Relaxed surfaces of HgMg4S5 (I-4)

Miller indices refer to the conventional cell with roughly a = 9.0 Å, c = 5.7 Å. A slab's termination, or an adsorbate's site, needn't be the most stable one. Unless it was free, the lattice is the bulk crystal's, which may come from another functional.

A (210) slab (6 Hg, 24 Mg and 30 S atoms), relaxed in r2SCAN+rVV10:
60
Lattice="5.6904 0 0 0 20.0914 0 0 0 24.5223" pbc="T T F"
S 4.163 20.079 6.945
S 4.368 3.913 7.106
S 4.345 8.141 7.095
S 4.254 12.063 7.169
S 4.278 16.077 7.169
Mg 3.072 1.995 7.582
Mg 3.078 10.072 7.613
Mg 3.118 14.076 7.636
Mg 3.096 18.064 7.597
Hg 3.257 6.023 7.671
Hg 5.503 -0.001 9.063
Mg 5.645 8.052 9.143
Mg 5.635 4.001 9.172
Mg 5.629 12.044 9.152
S 1.303 14.063 9.213
Mg 5.631 16.086 9.164
S 1.393 2.04 9.282
S 1.3 6.027 9.316
S 1.356 10.049 9.284
S 1.391 18.049 9.285
S 4.143 8.027 11.117
S 4.2 4.015 11.193
S 4.273 11.982 11.214
S 4.267 16.164 11.22
S 4.141 0.001 11.285
Mg 2.778 2.02 11.312
Mg 2.768 6.002 11.276
Mg 2.775 10.051 11.29
Hg 2.784 14.076 11.349
Mg 2.749 18.088 11.328
S 1.296 2.009 13.237
Mg 5.594 4.012 13.194
Hg 5.629 8.025 13.173
Mg 5.62 12.049 13.232
Mg 5.614 16.098 13.246
Mg 5.623 20.081 13.211
S 1.421 5.936 13.302
S 1.428 10.118 13.308
S 1.355 18.085 13.329
S 1.298 14.073 13.406
S 4.236 4.052 15.237
S 4.201 12.051 15.238
S 4.145 16.074 15.206
S 4.238 20.06 15.24
S 4.148 8.038 15.309
Mg 2.786 6.015 15.358
Mg 2.783 10.057 15.371
Mg 2.8 14.049 15.38
Mg 2.79 18.099 15.35
Hg 2.658 2.011 15.459
Mg 0.227 0.014 16.94
Mg 0.25 4.037 16.926
Mg 0.273 8.025 16.886
Mg 0.233 12.029 16.909
Hg 0.412 16.077 16.851
S 1.433 6.024 17.354
S 1.409 10.038 17.353
S 1.5 13.96 17.428
S 1.523 18.187 17.416
S 1.317 2.021 17.578

A (132) slab (6 Hg, 24 Mg and 30 S atoms), relaxed in r2SCAN+rVV10 with the first 20 atoms held:
60
Lattice="6.9614 0 0 -2.3101 16.4119 0 0 0 24.5412" pbc="T T F"
S 1.119 4.132 11.181
S 5.761 0.863 11.35
Mg 5.792 3.294 11.254
Mg 1.155 6.568 11.284
S 3.481 7.287 11.263
Hg 3.489 9.849 11.267
S -1.057 10.704 11.275
Mg -1.133 13.14 11.262
S 1.171 13.952 11.267
Mg 1.178 16.394 11.268
S 4.607 13.982 13.191
Mg 6.954 0.006 13.295
S 2.318 0.724 13.273
Hg 2.326 3.287 13.277
S 4.742 4.142 13.285
Mg 4.666 6.578 13.272
S 0.008 7.39 13.277
Mg 0.015 9.832 13.278
Mg 2.319 13.144 13.265
S 2.288 10.712 13.36
S 5.784 0.831 6.974
S 1.231 3.936 7.129
S 3.654 7.372 7.143
S -1.121 10.646 7.172
S 1.212 13.929 7.185
Mg 6.026 3.108 7.585
Mg 3.733 9.694 7.602
Mg -0.896 12.952 7.591
Mg 1.409 16.237 7.572
Hg 1.523 6.305 7.699
Hg 6.849 0.073 9.124
Mg 2.32 3.274 9.196
Mg 4.648 6.568 9.202
Mg -0.033 9.865 9.181
S 2.254 10.714 9.183
Mg 2.301 13.16 9.206
S 2.37 0.841 9.277
S 4.628 4.11 9.258
S -0.043 7.432 9.346
S 4.629 13.904 9.268
S 3.452 7.429 15.201
Mg 3.476 0.014 15.344
S 5.795 0.817 15.284
Mg 5.785 3.264 15.343
Mg 1.162 6.622 15.335
S -1.176 10.627 15.269
S 1.225 13.989 15.283
S 1.091 4.176 15.357
Mg 3.469 9.865 15.371
Hg -1.255 13.215 15.412
Mg 2.537 3.104 16.932
Hg 5.03 6.311 16.864
Mg 0.265 9.726 16.956
Mg 2.591 12.96 16.966
Mg -2.059 16.24 16.958
S 2.364 0.791 17.342
S 4.694 3.944 17.4
S 0.182 7.405 17.417
S 2.386 10.657 17.385
S 4.653 13.966 17.572

A (310) slab (8 Hg, 32 Mg and 40 S atoms), relaxed in r2SCAN+rVV10 with the first 30 atoms held:
80
Lattice="11.3807 0 0 2.8452 14.2068 0 0 0 25.6854" pbc="T T F"
S 4.204 0.299 10.933
S 9.894 0.299 10.933
Mg 5.682 12.5 11.158
Mg 11.372 12.5 11.158
S 7.177 10.59 11.41
S 12.867 10.59 11.41
Hg 5.69 8.524 11.708
Hg 11.381 8.524 11.708
S 1.487 6.458 12.007
S 7.177 6.458 12.007
Mg 5.682 4.548 12.258
Mg 11.372 4.548 12.258
S 1.359 2.543 12.484
S 7.049 2.543 12.484
Mg 5.699 0.55 12.843
Mg 11.389 0.55 12.843
S 4.268 12.786 13.129
S 9.958 12.786 13.129
Mg 2.854 10.816 13.415
Mg 8.544 10.816 13.415
S 4.204 8.823 13.774
S 9.894 8.823 13.774
Mg 2.837 6.817 14
Mg 8.527 6.817 14
S 4.332 4.907 14.251
S 10.022 4.907 14.251
Hg 2.845 2.841 14.55
Hg 8.536 2.841 14.55
S 4.332 0.775 14.848
S 10.022 0.775 14.848
S 7.901 9.987 7.222
S 12.529 9.942 7.336
Mg 10.273 10.68 7.329
S 7.221 6.074 7.942
S 1.575 5.932 8.002
Mg 6.352 8.284 7.987
Mg 11.726 7.9 8.173
S 7.323 2.182 8.397
S 1.577 2.084 8.463
Mg 6.022 4.177 8.628
Mg 11.713 4.067 8.697
S 4.415 12.081 9.118
Mg 2.726 10.358 9.246
S 10.015 12.279 9.153
Hg 0.511 0.038 9.278
Hg 6.033 0.35 9.268
S 4.33 8.373 9.473
Mg 8.493 10.396 9.499
S 9.881 8.305 9.688
Mg 2.959 6.349 9.944
Mg 8.533 6.287 9.951
S 4.286 4.295 10.286
S 9.943 4.305 10.296
Mg 2.84 2.315 10.516
Mg 8.569 2.296 10.519
Mg 5.665 13.072 15.155
Mg 11.393 13.058 15.157
S 7.033 11.047 15.318
S 12.756 11.033 15.328
Mg 5.699 9.037 15.743
Mg 11.5 8.981 15.741
S 7.124 7.057 15.937
S 1.528 6.957 16.122
Mg 5.648 5.03 16.178
Mg 11.292 4.995 16.428
Mg 0.362 1.095 16.504
Mg 5.951 0.988 16.565
S 7.065 3.084 16.628
S 1.464 3.158 16.68
Hg 8.983 11.273 16.889
Hg 3.321 11.21 16.967
S 4.428 13.399 17.205
S 10.162 13.415 17.226
Mg 8.898 7.474 17.531
Mg 3.448 7.07 17.703
S 4.464 9.222 17.816
S 10.233 9.368 17.786
S 9.692 5.414 18.344
Mg 7.42 4.74 18.374
S 5.046 5.411 18.461

A (310) slab (8 Hg, 32 Mg and 40 S atoms), relaxed in r2SCAN+rVV10:
80
Lattice="5.6904 0 0 0 28.4135 0 0 0 25.6854" pbc="T T F"
S 4.35 12.323 7.299
S 1.598 26.39 7.405
S 4.269 8.28 7.681
S 1.314 22.417 7.66
Mg 3.213 10.447 7.949
Mg 0.281 24.463 8.095
Hg 5.641 27.899 8.158
S 1.347 18.467 8.339
S 4.404 4.364 8.522
Mg 0.186 20.472 8.5
Mg 3.215 6.453 8.673
S 1.456 14.529 9.034
Mg 0.205 16.461 9.004
Mg 0.017 12.592 9.182
S 3.952 0.45 9.518
Mg 3.059 2.754 9.456
Mg 2.72 26.721 9.583
Hg 5.619 8.729 9.732
S 1.535 10.648 9.708
S 4.233 24.829 9.714
Hg 2.634 22.668 9.788
S 4.179 20.703 10.2
S 1.499 6.559 10.321
Mg 2.696 18.697 10.313
Mg 0.016 4.694 10.552
S 4.088 16.737 10.626
Mg 2.813 14.593 10.95
S 1.251 2.581 10.953
S 4.338 12.763 11.348
Mg 5.599 0.648 11.457
S 1.259 27 11.502
Mg 2.9 10.814 11.727
Mg 5.533 25.021 11.802
S 4.296 8.822 12.001
S 1.224 23.032 11.967
Mg 5.553 20.994 12.199
S 1.321 19.072 12.331
Mg 2.831 6.926 12.354
S 4.367 4.966 12.583
Hg 5.642 16.75 12.566
Hg 2.797 3.139 13.119
S 1.522 14.923 13.103
Mg 5.677 12.963 13.331
S 4.167 0.817 13.355
Mg 2.708 27.309 13.486
S 1.451 11.068 13.684
S 4.07 25.271 13.718
Mg 2.688 23.282 13.884
Mg 0.055 9.075 13.958
Mg 2.753 19.242 14.228
S 4.104 21.303 14.183
S 1.493 7.127 14.337
Mg 5.658 5.296 14.736
S 4.096 17.309 14.732
S 1.243 3.153 15.059
Mg 2.861 15.195 15.134
Mg 5.541 1.193 15.372
S 4.344 13.33 15.364
S 1.334 27.6 15.485
Hg 5.479 25.635 15.898
S 4.38 9.241 15.977
Hg 2.774 11.161 15.953
S 1.388 23.474 15.972
Mg 5.565 21.582 16.103
Mg 0.214 17.135 16.229
S 1.106 19.439 16.167
Mg 2.862 7.297 16.503
Mg 3.05 3.429 16.682
S 4.301 5.36 16.652
Mg 0.37 13.437 17.013
S 1.559 15.526 17.164
Mg 3.031 27.831 17.185
S 4.192 1.422 17.347
Hg 2.796 20.404 17.528
Mg 3.126 23.84 17.59
Mg 0.368 9.442 17.737
S 1.424 11.61 18.004
S 4.159 25.886 18.025
S 4.443 21.913 18.28
S 1.505 7.567 18.386

A (110) slab (4 Hg, 16 Mg and 20 S atoms), relaxed in r2SCAN+rVV10 with the first 14 atoms held:
40
Lattice="6.9614 0 0 2.3101 10.3868 0 0 0 27.0269" pbc="T T F"
S 3.481 0 11.623
S 1.155 5.193 11.623
Mg 4.628 2.063 12.248
Mg 2.302 7.257 12.248
S 6.953 1.625 12.818
S 4.628 6.819 12.818
Mg 1.162 3.647 13.513
Mg 5.798 8.841 13.513
S 3.435 3.027 14.143
S 8.071 8.22 14.143
Hg 0 0 14.8
Hg 4.636 5.193 14.8
S 7.052 4.646 15.457
S 4.726 9.84 15.457
S 2.74 4.634 7.289
S 4.593 0.346 7.563
Hg 4.433 6.087 7.993
Mg 3.702 2.497 8.189
Hg 6.629 1.198 8.256
S 6.319 7.002 8.991
S 1.562 1.973 9.328
Mg 2.164 4.374 9.674
Mg 6.926 9.289 9.692
S 4.531 3.608 10.305
S 2.271 8.781 10.309
Mg 5.798 5.659 10.98
Mg 1.143 0.301 11.136
Mg 3.502 1.515 16.079
Mg 8.12 6.739 16.166
S 5.829 1.125 16.775
S 3.51 6.206 16.951
Mg 7.125 3.228 17.293
Mg 4.643 8.406 17.523
S 2.433 2.599 17.999
S 6.876 7.657 18.009
Mg 8.234 9.522 18.192
Mg 4.118 4.292 18.414
S 3.331 9.555 19.337
Mg 0.767 1.516 19.421
S 6.12 3.429 19.457

A (110) slab (4 Hg, 16 Mg and 20 S atoms), relaxed in r2SCAN+rVV10:
40
Lattice="5.6904 0 0 0 12.7069 0 0 0 27.0269" pbc="T T F"
S 4.686 8.523 7.51
S 1.533 2.05 7.708
Hg 5.59 0.482 8.214
Mg 3.021 9.644 8.533
Mg 0.277 3.889 8.741
S 1.529 5.805 8.979
S 3.914 11.952 9.267
Mg 5.688 7.634 9.418
Mg 2.721 1.353 9.785
S 4.238 3.189 10.305
S 1.411 9.539 10.331
Mg 2.803 5.181 10.88
Mg 5.64 11.338 11.031
S 4.236 7.062 11.434
S 1.249 0.645 11.571
Mg 2.817 8.883 12.203
Mg 5.597 2.561 12.27
S 1.446 4.376 12.801
S 4.267 10.725 12.907
Hg 5.624 6.369 13.412
Hg 2.778 12.691 13.615
S 1.422 8.335 14.12
S 4.292 1.978 14.225
Mg 2.751 3.793 14.757
Mg 5.662 10.177 14.824
S 4.094 5.708 15.456
S 1.391 11.999 15.593
Mg 2.795 7.722 15.995
Mg 5.648 1.172 16.147
S 1.393 3.165 16.722
S 4.256 9.521 16.696
Mg 5.566 5 17.242
Mg 2.843 11.427 17.609
S 1.068 7.109 17.76
S 4.374 0.549 18.047
Mg 3.122 2.465 18.286
Mg 0.176 9.417 18.494
Hg 2.744 5.871 18.813
S 4.378 4.303 19.319
S 1.841 10.537 19.516

A (210) slab (9 Hg, 36 Mg and 45 S atoms), relaxed in r2SCAN+rVV10 with the first 30 atoms held:
90
Lattice="5.6904 0 0 0 20.0914 0 0 0 30.5497" pbc="T T F"
S 1.359 2.006 13.187
Mg 5.682 4.023 13.248
S 1.487 5.949 13.269
Hg 0 8.037 13.266
S 1.487 10.124 13.262
Mg 5.682 12.05 13.284
S 1.359 14.067 13.344
Mg 0.009 16.091 13.27
S 1.423 18.082 13.266
Mg 0.009 20.073 13.261
S 4.204 16.07 15.197
Hg 2.845 2.009 15.275
S 4.332 4.097 15.272
Mg 2.837 6.023 15.293
Mg 2.854 10.064 15.279
S 4.268 12.055 15.275
Mg 2.854 14.046 15.27
Mg 2.837 18.087 15.257
S 4.332 20.013 15.278
S 4.204 8.04 15.353
S 1.359 10.042 17.206
Mg 0.009 4.036 17.289
S 1.423 6.027 17.284
Mg 0.009 8.018 17.279
Mg 5.682 12.059 17.266
S 1.487 13.986 17.287
Hg 0 16.073 17.284
S 1.487 18.161 17.281
Mg 5.682 20.087 17.302
S 1.359 2.012 17.362
S 4.259 20.078 6.939
S 4.456 3.916 7.118
S 4.436 8.128 7.102
S 4.336 12.058 7.175
S 4.36 16.073 7.164
Mg 3.158 1.992 7.562
Mg 3.163 10.06 7.595
Mg 3.197 14.073 7.619
Mg 3.176 18.064 7.567
Hg 3.327 6.02 7.679
Hg 5.575 20.088 9.075
Mg 0.025 3.998 9.191
Mg 0.034 8.051 9.157
Mg 0.016 12.036 9.162
S 1.377 14.061 9.189
Mg 0.02 16.089 9.163
S 1.478 2.038 9.261
S 1.382 6.024 9.32
S 1.44 10.046 9.266
S 1.475 18.049 9.258
S 4.244 8.028 11.146
S 4.291 4.014 11.224
S 4.358 11.974 11.234
S 4.354 16.162 11.229
S 4.232 0.004 11.306
Mg 2.865 2.022 11.28
Mg 2.865 6.009 11.265
Mg 2.861 10.041 11.264
Hg 2.88 14.068 11.294
Mg 2.841 18.089 11.288
S 4.232 4.014 19.244
S 4.291 0.004 19.326
Mg 2.865 1.997 19.269
Mg 2.841 6.02 19.262
S 4.354 7.947 19.321
Hg 2.88 10.042 19.256
S 4.358 12.136 19.316
Mg 2.861 14.069 19.286
Mg 2.865 18.1 19.285
S 4.244 16.082 19.404
S 1.382 18.086 21.23
S 1.478 1.98 21.289
S 1.475 6.06 21.292
S 1.44 14.063 21.283
Mg 0.025 0.02 21.359
Mg 0.02 8.021 21.387
S 1.377 10.049 21.361
Mg 0.016 12.074 21.387
Mg 0.034 16.059 21.393
Hg 5.575 4.021 21.475
Mg 3.197 10.037 22.93
Hg 3.327 18.09 22.87
Mg 3.158 2.026 22.988
Mg 3.176 6.045 22.983
Mg 3.163 14.05 22.955
S 4.456 0.102 23.432
S 4.36 8.036 23.386
S 4.336 12.052 23.375
S 4.436 15.982 23.448
S 4.259 4.032 23.611

A (132) slab (9 Hg, 36 Mg and 45 S atoms), relaxed in r2SCAN+rVV10 with the first 30 atoms held:
90
Lattice="6.9614 0 0 -2.3101 16.4119 0 0 0 30.5726" pbc="T T F"
S 4.607 13.982 13.191
Mg 6.954 0.006 13.295
S 2.318 0.724 13.273
Hg 2.326 3.287 13.277
S 4.742 4.142 13.285
Mg 4.666 6.578 13.272
S 0.008 7.39 13.277
Mg 0.015 9.832 13.278
Mg 2.319 13.144 13.265
S 2.288 10.712 13.36
S 3.444 7.419 15.202
Mg 3.503 0.015 15.283
S 5.806 0.827 15.288
Mg 5.814 3.269 15.289
Mg 1.156 6.581 15.275
Mg 3.481 9.855 15.305
S -1.155 10.574 15.284
Hg -1.147 13.136 15.288
S 1.269 13.991 15.296
S 1.125 4.149 15.371
S 2.281 0.856 17.212
Mg 6.955 0.019 17.286
Mg 2.318 3.292 17.316
S 4.643 4.011 17.294
Hg 4.651 6.574 17.298
S 0.106 7.428 17.306
Mg 0.03 9.865 17.293
S 2.333 10.677 17.298
Mg 2.341 13.119 17.299
S 4.613 13.999 17.381
S 5.801 0.819 6.957
S 1.26 3.922 7.116
S 3.679 7.355 7.129
S -1.093 10.628 7.161
S 1.237 13.908 7.17
Mg 6.059 3.09 7.587
Mg 3.762 9.675 7.603
Mg -0.869 12.932 7.589
Mg 1.435 16.215 7.573
Hg 1.548 6.29 7.699
Hg 6.875 0.057 9.098
Mg 2.357 3.252 9.175
Mg 4.684 6.545 9.178
Mg 0.002 9.845 9.162
S 2.289 10.689 9.194
Mg 2.331 13.133 9.183
S 2.394 0.82 9.276
S 4.66 4.091 9.259
S 4.652 13.89 9.259
S -0.012 7.415 9.35
S 1.149 4.112 11.15
S 3.508 7.268 11.231
S -1.035 10.696 11.248
S 1.194 13.934 11.237
S 5.775 0.85 11.322
Mg 5.81 3.288 11.277
Mg 1.171 6.558 11.306
Hg 3.517 9.833 11.305
Mg -1.125 13.143 11.27
Mg 1.181 16.381 11.285
S -1.18 10.686 19.249
S 5.927 0.851 19.346
Mg 5.844 3.302 19.289
S 1.197 4.107 19.339
Mg 1.187 6.558 19.302
Mg 3.481 9.849 19.281
Mg -1.138 13.126 19.293
S 1.195 13.846 19.335
Hg 1.204 16.409 19.27
S 3.479 7.41 19.421
S 4.645 4.132 21.239
S 0.011 7.337 21.309
S 2.406 10.693 21.313
S 4.68 13.931 21.304
S 2.289 0.876 21.38
Mg 2.358 3.32 21.386
Mg 4.663 6.564 21.428
Mg 2.364 13.129 21.396
Mg -2.287 16.375 21.392
Hg -0.067 9.921 21.475
Hg 6.221 3.008 22.902
Mg 1.456 6.426 22.989
Mg 3.773 9.666 22.997
Mg -0.867 12.95 22.983
Mg 1.421 16.221 22.962
S 5.888 0.643 23.446
S 3.572 7.365 23.431
S 1.244 13.909 23.386
S 1.372 4.108 23.46
S -1.135 10.683 23.619
